Relaxed crystal structures

CsK2FeH6 (I4/mmm), relaxed in r2SCAN:
{"group": "I4/mmm", "cell": {"a": 5.739, "c": 9.253}, "sites": [["Cs", "2a", 0, 0, 0], ["K", "4d", 0, 0.5, 0.25], ["Fe", "2b", 0, 0, 0.5], ["H", "4e", 0, 0, 0.3244], ["H", "8j", 0.2218, 0.5, 0]]}

Fe(OH)2F (Cc), relaxed in r2SCAN:
{"group": "Cc", "cell": {"a": 8.318, "b": 5.163, "c": 5.273, "beta": 117.82}, "sites": [["Fe", "4a", 0, 0.2561, 0], ["O", "4a", 0.9375, 0.4088, 0.2895], ["O", "4a", 0.0706, 0.0827, 0.7239], ["F", "4a", 0.2558, 0.3684, 0.239], ["H", "4a", 0.9821, 0.2781, 0.4466], ["H", "4a", 0.1969, 0.1131, 0.767]]}

Fe(OH)2F (P1), relaxed in r2SCAN:
{"group": "P1", "cell": {"a": 5.121, "b": 5.194, "c": 5.36, "alpha": 64.04, "beta": 62.6, "gamma": 61.08}, "sites": [["Fe", "1a", 0, 0, 0], ["Fe", "1a", 0.462, 0.5049, 0.5024], ["O", "1a", 0.0938, 0.7773, 0.7279], ["O", "1a", 0.2781, 0.631, 0.2007], ["O", "1a", 0.346, 0.1435, 0.7152], ["O", "1a", 0.8748, 0.2463, 0.2647], ["H", "1a", 0.0247, 0.3447, 0.1957], ["H", "1a", 0.4507, 0.5386, 0.0458], ["H", "1a", 0.4523, 0.0235, 0.5747], ["H", "1a", 0.9792, 0.9303, 0.5893], ["F", "1a", 0.6404, 0.8537, 0.292], ["F", "1a", 0.6914, 0.3606, 0.7919]]}

Fe(OH)2F (Cc), relaxed in r2SCAN:
{"group": "Cc", "cell": {"a": 8.987, "b": 5.252, "c": 5.367, "beta": 122.22}, "sites": [["Fe", "4a", 0, 0.2657, 0], ["O", "4a", 0.9555, 0.4157, 0.2889], ["F", "4a", 0.0503, 0.0766, 0.7291], ["O", "4a", 0.2549, 0.3649, 0.2618], ["H", "4a", 0.2504, 0.4738, 0.4047], ["H", "4a", 0.9833, 0.283, 0.4355]]}

Fe(OH)2F (Cc), relaxed in r2SCAN:
{"group": "Cc", "cell": {"a": 9.033, "b": 5.099, "c": 5.552, "beta": 125.06}, "sites": [["Fe", "4a", 0, 0.2505, 0], ["O", "4a", 0.9302, 0.4531, 0.2206], ["O", "4a", 0.0788, 0.0588, 0.7666], ["F", "4a", 0.2499, 0.389, 0.2471], ["H", "4a", 0.8011, 0.4853, 0.0663], ["H", "4a", 0.0941, 0.2044, 0.6705]]}

Fe(OH)2F (C2221), relaxed in r2SCAN:
{"group": "C222_1", "cell": {"a": 4.806, "b": 10.073, "c": 5.266}, "sites": [["Fe", "4b", 0, 0.2896, 0.25], ["F", "4b", 0, 0.4783, 0.25], ["O", "8c", 0.2566, 0.315, 0.5502], ["H", "8c", 0.1903, 0.3972, 0.6306]]}

Fe(OH)2Cl (P-421m), relaxed in r2SCAN:
{"group": "P-42_1m", "cell": {"a": 5.023, "c": 6.264}, "sites": [["Fe", "2c", 0, 0.5, 0.0727], ["O", "4e", 0.2172, 0.7172, 0.8951], ["H", "4e", 0.1882, 0.6882, 0.7431], ["Cl", "2c", 0, 0.5, 0.4399]]}

Fe(OH)2F (Cm), relaxed in r2SCAN:
{"group": "Cm", "cell": {"a": 5.312, "b": 9.481, "c": 5.089, "beta": 109.53}, "sites": [["Fe", "4b", 0, 0.1622, 0], ["O", "2a", 0.9484, 0, 0.2441], ["O", "2a", 0.0675, 0, 0.8015], ["O", "4b", 0.1248, 0.3082, 0.8028], ["F", "4b", 0.8813, 0.3047, 0.2507], ["H", "2a", 0.761, 0, 0.2263], ["H", "2a", 0.0594, 0, 0.6049], ["H", "4b", 0.0374, 0.3193, 0.6017]]}

Fe(OH)2F (C2), relaxed in BEEF-vdW:
{"group": "C2", "cell": {"a": 9.268, "b": 5.305, "c": 5.714, "beta": 125.62}, "sites": [["Fe", "4c", 0.7492, 0.25, 0.7661], ["O", "2a", 0, 0.381, 0], ["O", "2b", 0, 0.6173, 0.5], ["O", "4c", 0.6691, 0.473, 0.9505], ["F", "4c", 0.8177, 0.0342, 0.5333], ["H", "2a", 0, 0.5631, 0], ["H", "2b", 0, 0.4352, 0.5], ["H", "4c", 0.5418, 0.4974, 0.8032]]}

Fe(OH)2F (C2), relaxed in r2SCAN:
{"group": "C2", "cell": {"a": 8.957, "b": 5.109, "c": 5.574, "beta": 124.65}, "sites": [["Fe", "4c", 0.7493, 0.25, 0.7652], ["O", "2a", 0, 0.3899, 0], ["O", "2b", 0, 0.6106, 0.5], ["O", "4c", 0.6635, 0.4588, 0.9597], ["F", "4c", 0.82, 0.0484, 0.5229], ["H", "2a", 0, 0.5794, 0], ["H", "2b", 0, 0.4213, 0.5], ["H", "4c", 0.5356, 0.4917, 0.8057]]}
